Relaxed point defects in InGa2O3N (R3m)

Each is one defect in a periodic cell, named by the atoms that it adds and removes. Nearby atoms may have rearranged, and its site needn't be the most stable one. Unless it was free, the lattice is the bulk crystal's, which may come from another functional.

N in place of one In atom (Ga18In8N10O27, charge -5, atomic moments summing to 0.7 μB), loosely relaxed in r2SCAN:
63
Lattice="-4.9393 -8.5552 0 4.9393 -8.5552 0 1.6464 -4.7529 8.5884" pbc="T T T"
In 3.374 -11.231 0.118
In 1.842 -8.579 0.124
O 0.024 -13.287 1.042
O -1.626 -10.443 1.048
O 1.753 -4.731 0.98
O 1.368 -10.609 1.097
O 0.011 -7.599 1.077
O -3.097 -7.495 1.097
O -1.653 -4.766 1.073
O 2.913 -7.09 1.157
O 0.247 -2.653 1.2
N 3.412 -9.467 1.619
Ga 4.829 -10.361 2.807
Ga 3.323 -7.752 2.827
Ga 1.721 -16.114 2.942
Ga 1.715 -4.708 2.922
Ga 0.005 -13.31 2.968
Ga 3.331 -13.291 3.002
Ga -1.64 -10.446 2.977
Ga 1.661 -10.441 2.962
Ga 0.031 -7.572 3.008
N 0.057 -5.665 3.44
N 0.129 -17.038 3.513
N -1.604 -14.266 3.51
N 1.673 -14.24 3.493
N -3.272 -11.362 3.513
N 0 -11.408 3.483
N 3.271 -11.421 3.518
N 1.619 -8.556 3.521
N -1.617 -8.535 3.493
Ga 0.037 -17.087 5.441
Ga -1.62 -14.252 5.496
Ga 1.688 -14.219 5.53
O 3.321 -13.298 5.47
Ga -3.271 -11.379 5.493
Ga 0.029 -11.389 5.486
Ga 3.289 -11.4 5.495
Ga 1.648 -8.555 5.494
Ga -1.593 -8.528 5.532
O 0.02 -7.574 5.473
Ga 0.041 -5.673 5.541
O 0.058 -13.27 5.562
O 1.65 -10.451 5.558
O -1.579 -10.412 5.553
O 4.914 -10.426 5.592
O 3.305 -7.636 5.58
O 1.67 -4.735 5.554
O 1.706 -16.121 5.692
O 1.711 -19.781 7.388
O 0.031 -17.085 7.425
O -1.468 -14.304 7.399
O 4.795 -14.34 7.402
O 3.258 -11.433 7.437
O 1.611 -8.571 7.43
O 3.399 -17.095 7.508
O 1.708 -14.172 7.509
O 0.058 -11.374 7.481
In 0.061 -19.007 8.373
In 1.653 -16.155 8.397
In -1.613 -16.116 8.395
In -0.008 -13.285 8.524
In -1.632 -10.476 8.526
In 1.698 -10.423 8.582

Ga in place of one O atom (Ga19In9N9O26, charge +1), loosely relaxed in r2SCAN:
63
Lattice="-4.9393 -8.5552 0 4.9393 -8.5552 0 1.6464 -4.7529 8.5884" pbc="T T T"
In 0.128 -11.336 0.927
O -3.301 -7.614 0.976
O 0.039 -7.603 1.033
O 3.338 -7.568 1.016
O 1.7 -4.724 1.017
O 0.06 -1.878 1.022
O -0.092 -13.455 1.127
O -1.808 -10.463 1.113
O -1.615 -4.74 1.055
O 1.952 -10.272 1.272
Ga 1.643 -16.165 2.844
Ga 4.953 -10.483 2.935
Ga 0.026 -7.594 2.942
Ga 3.275 -7.58 2.923
Ga -0.056 -13.367 3.045
Ga 3.312 -13.308 2.961
Ga -1.722 -10.477 3.039
Ga 1.634 -4.759 2.98
N 0.027 -11.394 3.217
Ga 1.758 -10.395 3.187
N 1.652 -14.279 3.312
N -1.648 -8.542 3.3
N 0.016 -17.098 3.436
N -1.687 -14.281 3.505
N -3.326 -11.429 3.501
N 3.359 -11.447 3.528
N 1.652 -8.485 3.526
N -0.013 -5.718 3.47
Ga 1.498 -14.309 5.232
Ga -1.705 -8.624 5.216
Ga -0.132 -17.136 5.372
Ga -1.675 -14.255 5.498
O -0.032 -13.209 5.465
Ga 3.297 -11.478 5.524
Ga -3.308 -11.411 5.496
O -1.582 -10.506 5.458
O 1.64 -10.459 5.45
Ga 1.586 -8.52 5.528
Ga -0.071 -5.744 5.495
O 3.159 -13.388 5.639
Ga 0.024 -11.382 5.608
O 4.902 -10.447 5.65
O -0.1 -7.669 5.647
O 1.591 -4.769 5.608
O 3.24 -7.617 5.695
Ga 1.776 -16.132 6.738
O 0.188 -17.015 7.413
O 1.703 -19.92 7.454
O 4.942 -14.265 7.479
O -1.591 -14.223 7.457
O 0.018 -11.395 7.547
O 3.275 -11.413 7.491
O 1.625 -8.584 7.508
O 3.086 -16.931 7.943
O 1.707 -14.543 7.884
In 0.026 -18.986 8.431
In -1.612 -16.152 8.419
In -3.277 -13.297 8.441
In 3.339 -13.313 8.537
In 3.282 -18.975 8.577
In 0.03 -13.343 8.555
In 1.669 -10.449 8.583
In 0.027 -7.571 8.568

Ga in place of one O atom (Ga19In9N9O26, charge +3), relaxed in r2SCAN:
63
Lattice="-4.9393 -8.5552 0 4.9393 -8.5552 0 1.6464 -4.7529 8.5884" pbc="T T T"
In -0.011 -5.685 0.02
O -3.289 -7.577 0.993
O 0.003 -7.644 1.029
O 3.231 -7.561 0.968
O -1.701 -4.694 1.03
O 1.705 -4.693 1.037
O -0.017 -1.938 0.969
O -0.007 -13.481 1.191
In -0.012 -11.387 1.21
O 1.774 -10.359 1.159
O -1.823 -10.336 1.191
Ga 4.921 -10.506 2.845
Ga 3.218 -7.558 2.845
Ga 1.665 -16.127 2.873
Ga 3.294 -13.282 2.969
Ga 0.005 -7.584 2.967
Ga 1.638 -4.733 3.027
N -0.036 -17.105 3.187
Ga -0.024 -13.428 3.18
Ga -1.783 -10.383 3.18
Ga 1.751 -10.376 3.211
N -0.021 -11.396 3.372
N -0.017 -5.692 3.448
N -1.694 -14.301 3.536
N 1.682 -14.281 3.491
N -3.375 -11.39 3.535
N 3.351 -11.405 3.536
N -1.667 -8.48 3.491
N 1.657 -8.474 3.535
Ga -0.137 -17.159 5.027
Ga 1.653 -14.194 5.443
O 1.618 -10.448 5.434
Ga -1.61 -8.54 5.444
O 1.479 -16.229 5.528
Ga -1.682 -14.273 5.539
O -0.012 -13.268 5.49
Ga -3.347 -11.386 5.539
Ga 3.313 -11.38 5.547
O -1.64 -10.445 5.489
Ga 1.656 -8.515 5.546
Ga -0.016 -5.687 5.479
Ga -0.009 -11.386 5.571
O 1.619 -4.738 5.586
O 3.275 -13.287 5.671
O -0.014 -7.59 5.674
O 4.916 -10.288 5.773
O 3.4 -7.664 5.772
Ga 1.235 -16.37 7.36
O 1.645 -19.93 7.486
O 3.082 -17.057 7.45
O 1.567 -14.427 7.451
O -1.645 -14.235 7.486
O 4.926 -14.241 7.487
O 0.007 -11.377 7.499
O 3.241 -11.359 7.499
O 1.64 -8.588 7.497
In 3.259 -13.325 8.435
In -0.053 -7.589 8.433
In -0.01 -13.298 8.521
In 6.559 -13.297 8.528
In -1.665 -10.431 8.52
In 4.936 -10.431 8.494
In 3.289 -7.581 8.494

Ga in place of one O atom (Ga19In9N9O26, charge +5), loosely relaxed in r2SCAN:
63
Lattice="-4.9393 -8.5552 0 4.9393 -8.5552 0 1.6464 -4.7529 8.5884" pbc="T T T"
In 1.599 -2.862 0.01
O -1.559 -10.564 0.921
O -3.346 -7.67 0.949
O -0.014 -7.634 0.979
O 3.222 -7.59 1.011
O 1.629 -4.753 1.039
O -1.712 -4.696 0.965
O -0.007 -1.889 1.008
O -0.146 -13.579 1.214
O 1.857 -10.214 1.247
In 0.318 -11.564 1.252
Ga 1.585 -16.15 2.83
Ga 3.272 -13.3 2.914
Ga -1.747 -10.472 2.911
Ga 4.897 -10.519 2.915
Ga -0.022 -7.576 2.87
Ga 3.21 -7.601 2.881
Ga 1.581 -4.777 2.999
Ga -0.098 -13.476 3.199
N -1.692 -8.564 3.242
Ga 1.753 -10.345 3.265
N -0.094 -17.103 3.394
N 1.643 -14.296 3.405
N -3.317 -11.415 3.437
N -0.046 -11.405 3.375
N 3.304 -11.443 3.503
N -0.063 -5.733 3.453
N -1.752 -14.371 3.615
N 1.618 -8.436 3.64
Ga -1.682 -8.587 5.123
Ga 0.008 -17.269 5.255
Ga 1.657 -14.16 5.334
O -0.037 -13.248 5.416
O 1.571 -10.475 5.434
O 1.646 -16.206 5.49
Ga -1.741 -14.101 5.531
Ga -3.32 -11.396 5.474
Ga -0.069 -11.373 5.541
Ga 3.281 -11.435 5.508
Ga -0.076 -5.72 5.469
O 3.259 -13.308 5.64
O 4.925 -10.505 5.563
O -1.681 -10.37 5.619
Ga 1.376 -8.589 5.554
O 1.544 -4.71 5.572
O -0.25 -7.656 5.769
O -0.233 -16.999 7.166
Ga 1.352 -16.075 7.329
O -1.653 -14.368 7.375
O 1.544 -14.267 7.358
O 1.677 -8.504 7.392
O 1.599 -19.929 7.465
O 4.904 -14.257 7.461
O -0.049 -11.405 7.481
O 3.216 -11.357 7.453
O 2.876 -16.925 7.9
In 3.256 -13.297 8.435
In 3.215 -19.024 8.497
In 4.893 -16.109 8.471
In -0.034 -13.321 8.507
In 4.875 -10.462 8.475
In 1.6 -10.444 8.52
In 1.583 -4.748 8.457

Ga in place of one O atom (Ga19In9N9O26, charge -1), loosely relaxed in r2SCAN:
63
Lattice="-4.9393 -8.5552 0 4.9393 -8.5552 0 1.6464 -4.7529 8.5884" pbc="T T T"
In 0.006 -5.698 0.001
In -0.002 -11.404 0.855
O -3.305 -7.609 0.948
O 0.018 -7.59 1.03
O 3.267 -7.587 0.967
O -1.628 -4.741 1.029
O -0.001 -1.929 0.969
O 1.642 -4.758 1.099
O -0.03 -13.569 1.199
O -1.891 -10.348 1.202
O 1.863 -10.331 1.183
Ga 1.648 -16.16 2.82
Ga 3.332 -13.29 2.927
Ga 4.936 -10.498 2.869
Ga 0.038 -7.585 2.928
Ga 3.258 -7.59 2.869
Ga 1.655 -4.754 3.041
Ga -0.008 -13.391 3.093
Ga -1.721 -10.428 3.095
Ga 1.73 -10.411 3.089
N -0.023 -17.126 3.236
N 0.005 -11.406 3.199
N 1.702 -14.279 3.32
N -1.635 -8.5 3.322
N -1.659 -14.307 3.508
N -3.34 -11.402 3.506
N 3.336 -11.425 3.474
N 1.655 -8.511 3.472
N -0.007 -5.712 3.467
Ga 0.024 -17.108 5.175
Ga 1.752 -14.345 5.249
Ga -1.673 -8.423 5.249
O 1.612 -10.471 5.43
O -1.577 -10.425 5.449
Ga -1.607 -14.312 5.505
O 0.063 -13.26 5.453
Ga -3.319 -11.351 5.503
Ga 3.292 -11.405 5.5
Ga 1.65 -8.549 5.501
Ga -0.016 -5.713 5.489
O 1.649 -4.752 5.545
O 3.292 -13.254 5.642
Ga -0.011 -11.411 5.574
O 4.861 -10.436 5.648
O 3.285 -7.686 5.65
O 0.04 -7.632 5.65
Ga 1.572 -16.201 6.6
O 1.667 -19.945 7.448
O 4.943 -14.253 7.467
O -1.625 -14.248 7.45
O -0.003 -11.404 7.517
O 3.24 -11.378 7.501
O 1.646 -8.611 7.507
O 0.236 -16.969 7.926
O 3.035 -16.992 7.873
O 1.617 -14.53 7.882
In 3.266 -18.979 8.536
In 0.01 -13.343 8.536
In 3.271 -13.336 8.459
In 4.938 -10.433 8.478
In -0.036 -7.606 8.455
In 3.31 -7.615 8.482
In 1.638 -4.756 8.469

Ga in place of one O atom (Ga19In9N9O26, charge -3), loosely relaxed in r2SCAN:
63
Lattice="-4.9393 -8.5552 0 4.9393 -8.5552 0 1.6464 -4.7529 8.5884" pbc="T T T"
In -0.009 -11.41 0.075
In 0.01 -5.697 0.062
O -0.092 -13.245 1.095
O -1.642 -10.56 1.092
O 1.662 -10.448 1.101
O 0.133 -7.584 1.081
O 3.13 -7.541 1.124
O 1.668 -4.742 1.121
O -1.548 -4.636 1.087
O -0.02 -2.075 1.125
Ga -3.159 -7.512 1.198
Ga 0.007 -13.316 2.977
Ga 3.278 -13.303 2.964
Ga 4.93 -10.458 3.02
Ga -1.648 -10.45 2.976
Ga -0.005 -7.621 2.963
Ga 3.291 -7.618 3.02
Ga 1.671 -10.443 3.066
Ga 1.646 -4.757 3.06
Ga 1.66 -16.152 3.354
N -1.621 -14.259 3.5
N -3.277 -11.391 3.501
N -0.018 -11.418 3.485
N 3.309 -11.438 3.491
N 1.626 -8.528 3.488
N -0.031 -5.722 3.493
N -0.062 -17.152 3.584
N 1.639 -14.109 3.657
N -1.525 -8.637 3.653
Ga 0.034 -11.387 5.446
O 1.701 -10.422 5.362
O 1.645 -16.157 5.484
Ga -1.667 -14.306 5.484
Ga -3.341 -11.403 5.485
Ga 3.295 -11.408 5.515
O 4.892 -10.459 5.517
Ga 1.643 -8.551 5.512
O 3.268 -7.648 5.51
Ga 0.001 -5.701 5.521
O 1.628 -4.765 5.462
Ga -0.049 -17.141 5.553
Ga 1.657 -14.199 5.569
Ga -1.591 -8.572 5.565
O -0.047 -13.302 5.748
O 3.338 -13.293 5.715
O -1.663 -10.494 5.749
O 0.033 -7.569 5.706
O 0.287 -11.249 7.298
O 1.413 -19.952 7.357
O -1.753 -14.474 7.355
O 0.015 -17.103 7.488
O 3.257 -17.015 7.494
O 1.705 -14.335 7.497
O 4.948 -14.254 7.549
O 3.27 -11.35 7.491
O 1.679 -8.601 7.489
In -0.002 -13.31 8.226
In -1.642 -10.45 8.221
In 3.301 -13.279 8.539
In 0.03 -7.607 8.54
In 6.567 -13.323 8.582
In 4.931 -10.459 8.577
In 3.287 -7.617 8.577

Ga in place of one O atom (Ga19In9N9O26, charge +2, atomic moments summing to 0.7 μB), loosely relaxed in r2SCAN:
63
Lattice="-4.9393 -8.5552 0 4.9393 -8.5552 0 1.6464 -4.7529 8.5884" pbc="T T T"
In 0.112 -11.344 0.923
O -3.307 -7.613 0.988
O 0.024 -7.614 1.028
O 3.331 -7.573 1.023
O -1.64 -4.735 1.037
O 1.702 -4.722 1.018
O 0.051 -1.884 1.025
O -0.072 -13.442 1.124
O -1.794 -10.455 1.116
O 1.911 -10.299 1.248
Ga 1.631 -16.17 2.854
Ga 3.323 -13.301 2.941
Ga 4.952 -10.492 2.931
Ga 0.029 -7.587 2.933
Ga 3.269 -7.582 2.927
Ga -0.052 -13.373 3.049
Ga -1.727 -10.474 3.043
Ga 1.644 -4.758 2.976
Ga 1.749 -10.4 3.183
N 1.66 -14.286 3.333
N 0.014 -11.401 3.255
N -1.658 -8.534 3.321
N 0.012 -17.104 3.45
N -1.68 -14.282 3.513
N -3.324 -11.429 3.511
N 3.352 -11.446 3.526
N 1.646 -8.49 3.528
N -0.009 -5.714 3.468
Ga 1.595 -14.237 5.235
Ga -1.646 -8.598 5.219
Ga -0.173 -17.199 5.369
O 1.633 -10.464 5.446
Ga -1.67 -14.259 5.501
O 0.009 -13.248 5.489
Ga 3.293 -11.466 5.526
Ga -3.305 -11.42 5.501
O -1.593 -10.467 5.488
Ga 1.593 -8.527 5.528
Ga -0.041 -5.73 5.494
Ga 0.015 -11.393 5.59
O 1.609 -4.77 5.619
O 3.205 -13.365 5.666
O 4.907 -10.474 5.67
O -0.088 -7.652 5.666
O 3.251 -7.619 5.689
Ga 1.749 -16.115 6.756
O 0.184 -17.01 7.398
O 1.695 -19.923 7.458
O 4.939 -14.263 7.483
O -1.59 -14.231 7.459
O 0.009 -11.4 7.529
O 3.264 -11.405 7.497
O 1.627 -8.585 7.503
O 1.68 -14.526 7.824
O 3.074 -16.945 7.853
In 0.021 -18.995 8.443
In -1.622 -16.151 8.433
In 1.658 -4.746 8.445
In 3.334 -13.309 8.531
In 0.022 -7.57 8.546
In 3.278 -18.988 8.558
In 0.014 -13.333 8.554
In 1.662 -10.449 8.576

Ga in place of one O atom (Ga19In9N9O26, charge +4, atomic moments summing to 0.7 μB), loosely relaxed in r2SCAN:
63
Lattice="-4.9393 -8.5552 0 4.9393 -8.5552 0 1.6464 -4.7529 8.5884" pbc="T T T"
In -0.022 -5.691 0.016
O -0.001 -7.652 1.025
O -3.306 -7.587 0.991
O 3.233 -7.594 0.985
O -1.711 -4.692 1.024
O 1.732 -4.679 0.998
O -0.045 -1.92 0.985
O -0.059 -13.455 1.132
O -1.828 -10.395 1.133
O 1.774 -10.359 1.165
In -0.001 -11.38 1.252
Ga 1.655 -16.131 2.864
Ga 4.913 -10.495 2.859
Ga 3.22 -7.573 2.859
Ga 3.299 -13.273 2.958
Ga 0.013 -7.584 2.958
Ga 1.635 -4.736 3.024
N -0.035 -17.105 3.21
Ga -0.047 -13.427 3.185
Ga -1.793 -10.403 3.187
Ga 1.75 -10.374 3.247
N 1.67 -14.272 3.445
N -0.029 -11.401 3.384
N -1.667 -8.494 3.446
N -0.018 -5.691 3.43
N -1.703 -14.311 3.535
N -3.387 -11.394 3.536
N 3.354 -11.4 3.551
N 1.659 -8.474 3.551
Ga -0.126 -17.154 5.048
Ga 1.653 -14.162 5.385
O 1.614 -10.451 5.443
Ga -1.582 -8.557 5.385
O 1.505 -16.213 5.511
Ga -1.684 -14.278 5.546
O -0.017 -13.27 5.483
Ga -3.351 -11.387 5.547
O -1.643 -10.449 5.48
Ga -0.017 -5.686 5.47
Ga -0.011 -11.389 5.6
Ga 3.316 -11.378 5.556
Ga 1.658 -8.514 5.557
O 1.618 -4.74 5.589
O 3.273 -13.29 5.65
O -0.017 -7.589 5.655
O 4.926 -10.263 5.834
O 3.426 -7.672 5.832
Ga 1.452 -16.248 7.338
O 3.128 -17.073 7.437
O 1.577 -14.383 7.44
O 1.645 -19.932 7.494
O -1.645 -14.236 7.493
O 4.913 -14.246 7.482
O -0.006 -11.385 7.513
O 3.226 -11.379 7.501
O 1.615 -8.59 7.501
In 3.269 -18.999 8.536
In -0.024 -13.297 8.535
In 3.263 -13.327 8.455
In 6.55 -13.302 8.515
In 4.915 -10.505 8.511
In -0.054 -7.582 8.453
In 3.214 -7.562 8.513

Ga in place of one O atom (Ga19In9N9O26, charge -2, atomic moments summing to 0.7 μB), loosely relaxed in r2SCAN:
63
Lattice="-4.9393 -8.5552 0 4.9393 -8.5552 0 1.6464 -4.7529 8.5884" pbc="T T T"
In -0.001 -11.413 0.078
In 0.017 -5.691 0.051
O -0.077 -13.262 1.083
O -1.642 -10.56 1.085
O 1.666 -10.446 1.105
O 0.144 -7.576 1.085
O 3.24 -7.587 1.102
O -1.569 -4.658 1.083
O 1.664 -4.737 1.117
O -0.017 -1.949 1.103
Ga -3.083 -7.496 1.202
Ga 0.005 -13.318 2.971
Ga 3.278 -13.301 2.973
Ga -1.649 -10.456 2.972
Ga 4.925 -10.455 3.023
Ga 0.003 -7.624 2.973
Ga 3.29 -7.614 3.021
Ga 1.672 -10.442 3.07
Ga 1.639 -4.759 3.055
Ga 1.616 -16.19 3.372
N -1.626 -14.259 3.494
N -3.286 -11.391 3.491
N -0.016 -11.42 3.49
N 3.311 -11.435 3.487
N 1.637 -8.525 3.491
N -0.034 -5.725 3.487
N -0.086 -17.16 3.601
N 1.636 -14.142 3.624
N -1.54 -8.634 3.632
O 1.703 -10.419 5.383
O 1.635 -16.168 5.48
Ga -1.674 -14.288 5.484
Ga 1.66 -14.213 5.548
Ga -3.346 -11.414 5.477
Ga 0.033 -11.387 5.451
Ga 3.298 -11.409 5.518
Ga 1.648 -8.542 5.52
Ga -0.012 -5.708 5.508
O 1.618 -4.768 5.464
Ga -0.06 -17.141 5.575
O 4.902 -10.462 5.552
Ga -1.596 -8.573 5.554
O 3.269 -7.62 5.565
O 3.325 -13.293 5.689
O 0.029 -7.579 5.69
O -0.041 -13.314 5.756
O -1.679 -10.498 5.754
O 0.264 -11.244 7.311
O 1.418 -20.013 7.382
O -1.8 -14.408 7.396
O 0.013 -17.101 7.503
O 3.259 -17.014 7.489
O 1.723 -14.345 7.488
O 4.933 -14.263 7.532
O 3.278 -11.364 7.505
O 1.674 -8.581 7.51
In 0.037 -13.32 8.214
In -1.657 -10.441 8.196
In 3.311 -13.285 8.549
In 1.613 -4.76 8.516
In 4.925 -10.454 8.58
In 0.025 -7.604 8.552
In 3.287 -7.607 8.577

Ga in place of one N atom (Ga19In9N8O27, charge +2), loosely relaxed in r2SCAN:
63
Lattice="-4.9393 -8.5552 0 4.9393 -8.5552 0 1.6464 -4.7529 8.5884" pbc="T T T"
In 0.003 -11.402 0.114
In 3.287 -5.754 0.1
In 1.594 -2.821 0.112
O 3.397 -7.749 0.855
O -0.084 -1.717 0.911
O 0.005 -7.614 1.046
O -1.656 -4.737 1.049
O 0 -13.341 1.125
O -1.676 -10.432 1.125
O 1.658 -10.442 1.087
O -3.465 -7.69 1.139
O 1.607 -4.77 1.098
Ga -0.055 -17.131 2.116
Ga 0.006 -13.284 3.049
Ga 3.313 -13.268 2.977
Ga -1.604 -10.471 3.049
Ga 1.689 -10.432 2.997
Ga 0.051 -7.611 2.974
Ga 1.624 -4.779 3.005
Ga 1.947 -16.018 3.133
Ga 5.058 -10.59 3.256
Ga 3.216 -7.475 3.256
N -1.684 -14.15 3.547
N 1.677 -14.206 3.506
N -3.193 -11.511 3.546
N 0.058 -11.387 3.486
N 3.32 -11.405 3.518
N -1.553 -8.573 3.515
N 1.637 -8.545 3.533
N -0.015 -5.714 3.475
O 1.543 -16.222 5.358
O 4.958 -10.341 5.414
O 3.393 -7.65 5.431
Ga -0.079 -5.746 5.442
Ga -1.609 -14.229 5.507
Ga -3.237 -11.39 5.505
Ga 0.022 -11.399 5.507
Ga 3.275 -11.399 5.54
Ga 1.634 -8.57 5.546
Ga 1.63 -14.248 5.555
O 0.022 -13.282 5.576
O 3.249 -13.292 5.601
O -1.603 -10.451 5.574
Ga -1.638 -8.576 5.557
O -0.009 -7.64 5.618
O 1.638 -10.458 5.697
O 1.603 -4.777 5.725
Ga 0.005 -17.107 5.89
O 1.629 -19.841 7.441
O 4.777 -14.351 7.392
O 3.197 -17.102 7.508
O -1.565 -14.329 7.453
O 1.604 -14.341 7.506
O 3.344 -11.372 7.498
O 1.693 -8.51 7.515
O -0.065 -11.443 7.564
O -0.016 -17.113 7.7
In 1.574 -4.783 7.954
In 3.269 -13.325 8.488
In 1.635 -10.457 8.478
In -0.036 -7.607 8.497
In 3.265 -19.007 8.573
In -0.013 -13.329 8.572

Ga in place of one N atom (Ga19In9N8O27, charge +4), loosely relaxed in r2SCAN:
63
Lattice="-4.9393 -8.5552 0 4.9393 -8.5552 0 1.6464 -4.7529 8.5884" pbc="T T T"
In 0.015 -11.398 0.123
In -1.635 -14.273 0.154
In -3.3 -11.392 0.151
O -3.472 -7.712 1.002
O 0.026 -7.6 1.019
O -1.629 -4.733 1.019
O 0.035 -13.338 1.136
O -1.655 -10.412 1.136
O 1.698 -10.426 1.072
O 1.596 -4.782 1.101
O 3.432 -7.701 1.189
O -0.012 -1.737 1.172
Ga 0.033 -17.1 2.014
Ga 3.294 -13.32 2.937
Ga -0.01 -7.6 2.939
Ga 1.631 -10.463 2.971
Ga 1.614 -4.771 2.996
Ga 0.02 -13.277 3.059
Ga -1.61 -10.453 3.059
Ga 1.876 -16.029 3.229
Ga 4.911 -10.782 3.184
Ga 2.989 -7.465 3.181
N -1.67 -14.194 3.49
N 1.671 -14.202 3.512
N -3.248 -11.459 3.492
N 3.21 -11.462 3.533
N 0.025 -11.392 3.501
N -1.584 -8.561 3.516
N 1.554 -8.599 3.535
N -0.015 -5.712 3.491
O 1.533 -16.223 5.347
O 4.92 -10.32 5.298
O 3.404 -7.69 5.288
Ga -1.584 -14.271 5.472
O 0.017 -13.293 5.547
Ga 0.012 -11.397 5.519
Ga -3.273 -11.346 5.476
Ga -0.046 -5.727 5.47
Ga 1.646 -14.242 5.557
Ga 3.268 -11.411 5.561
O -1.628 -10.445 5.552
Ga -1.632 -8.56 5.557
Ga 1.628 -8.572 5.557
O 3.281 -13.3 5.688
O 0 -7.612 5.688
O 1.661 -4.744 5.678
O 1.648 -10.454 5.793
Ga -0.004 -17.112 5.895
O 1.563 -19.811 7.437
O -1.552 -14.409 7.43
O 3.199 -17.08 7.505
O 1.623 -14.354 7.505
O 4.91 -14.272 7.488
O -0.078 -11.451 7.54
O 3.431 -11.387 7.544
O 1.732 -8.446 7.539
O -0.007 -17.115 7.701
In 1.705 -4.724 7.893
In 1.652 -10.452 8.421
In 3.275 -18.982 8.534
In 0.016 -13.338 8.535
In 3.285 -13.327 8.479
In -0.019 -7.6 8.477

Ga in place of one N atom (Ga19In9N8O27, charge +6), loosely relaxed in r2SCAN:
63
Lattice="-4.9393 -8.5552 0 4.9393 -8.5552 0 1.6464 -4.7529 8.5884" pbc="T T T"
In 0.009 -11.401 0.128
In -1.644 -14.254 0.16
In -3.289 -11.406 0.16
O 0.036 -7.611 1.016
O -1.634 -4.72 1.016
O 0.035 -13.35 1.126
O -1.666 -10.405 1.126
O 1.705 -10.422 1.063
O 1.596 -4.781 1.112
O -3.442 -7.691 1.264
O 3.373 -7.671 1.352
O -0.017 -1.794 1.352
Ga -0.036 -17.128 1.604
Ga 3.286 -13.301 2.922
Ga 0.004 -7.615 2.921
Ga 0.032 -13.264 3.039
Ga -1.591 -10.453 3.038
Ga 1.629 -10.468 2.961
Ga 1.624 -4.767 3.001
Ga 2.051 -15.928 3.191
Ga 4.9 -10.931 3.222
Ga 2.863 -7.405 3.224
N -1.649 -14.183 3.486
N 1.677 -14.168 3.526
N -3.226 -11.451 3.487
N 0.028 -11.392 3.499
N -1.55 -8.576 3.527
N -0.021 -5.717 3.464
N 3.183 -11.471 3.577
N 1.536 -8.62 3.579
O 1.515 -16.235 5.267
O 4.924 -10.308 5.272
O 3.411 -7.69 5.271
Ga -1.535 -14.28 5.442
Ga -3.257 -11.298 5.444
Ga -0.073 -5.744 5.427
Ga 0.008 -11.4 5.521
Ga 1.646 -14.245 5.557
O 0.027 -13.288 5.576
Ga 3.257 -11.417 5.595
O -1.618 -10.44 5.576
Ga -1.635 -8.559 5.557
Ga 1.618 -8.579 5.596
O 1.66 -4.745 5.564
O 3.292 -13.314 5.738
O -0.007 -7.6 5.737
Ga 0.004 -17.107 5.896
O 1.632 -10.463 5.863
O 1.567 -19.801 7.447
O -1.545 -14.407 7.445
O 3.168 -17.073 7.49
O 1.615 -14.384 7.49
O 4.939 -14.258 7.537
In -3.199 -13.255 7.636
O -0.126 -11.479 7.587
O 3.45 -11.393 7.569
O 1.735 -8.425 7.57
O -0.009 -17.114 7.691
In 3.253 -13.343 8.439
In 1.644 -10.458 8.433
In -0.051 -7.621 8.441
In 3.276 -18.948 8.533
In 0.046 -13.353 8.533

Ga in place of one N atom (Ga19In9N8O27, charge -2), loosely relaxed in r2SCAN:
63
Lattice="-4.9393 -8.5552 0 4.9393 -8.5552 0 1.6464 -4.7529 8.5884" pbc="T T T"
In -0.008 -5.708 0.025
In 0.012 -11.399 0.063
In 0.012 -17.104 0.355
O 3.053 -7.441 0.948
O 0.019 -2.195 0.945
O -0.009 -13.343 1.044
O -1.682 -10.446 1.044
O 0.002 -7.619 1.048
O -3.021 -7.445 1
O -1.659 -4.743 1.046
O 1.669 -4.741 1.024
O 1.671 -10.443 1.087
Ga 1.868 -16.029 2.935
Ga 4.952 -10.732 2.876
Ga 3.068 -7.458 2.877
Ga -0.007 -13.339 2.964
Ga 3.299 -13.319 2.954
Ga -1.678 -10.448 2.965
Ga -0.002 -7.598 2.956
Ga 1.662 -4.747 2.972
Ga 1.669 -10.447 3.052
Ga -0.01 -17.123 3.244
N -0.025 -11.422 3.44
N -1.678 -14.191 3.511
N 1.692 -14.162 3.506
N -3.249 -11.473 3.51
N 3.286 -11.508 3.499
N -1.541 -8.563 3.503
N 1.563 -8.515 3.498
N -0.002 -5.707 3.457
O 1.645 -10.456 5.386
Ga 0.018 -17.097 5.55
Ga 1.659 -14.259 5.491
Ga -1.679 -14.24 5.532
Ga -3.296 -11.441 5.53
Ga -0.007 -11.407 5.455
Ga 3.297 -11.425 5.483
Ga -1.644 -8.541 5.488
Ga 1.633 -8.542 5.483
Ga 0.008 -5.698 5.531
O 1.615 -4.77 5.549
O -0.005 -13.323 5.634
O -1.666 -10.45 5.63
O 1.736 -16.104 5.685
O 3.314 -13.338 5.702
O -0.016 -7.57 5.703
O 4.952 -10.562 5.846
O 3.207 -7.536 5.848
O 0.068 -11.365 7.417
O 3.146 -11.387 7.443
O 1.592 -8.691 7.441
O 0.063 -17.074 7.511
O 3.26 -17.109 7.524
O 1.631 -14.284 7.528
O 1.703 -20.077 7.571
O 5.018 -14.212 7.58
O -1.719 -14.15 7.574
In 4.924 -10.47 8.342
In 3.274 -7.611 8.343
In 0.013 -13.289 8.44
In 3.28 -13.311 8.431
In -1.626 -10.452 8.438
In -0.01 -7.614 8.426
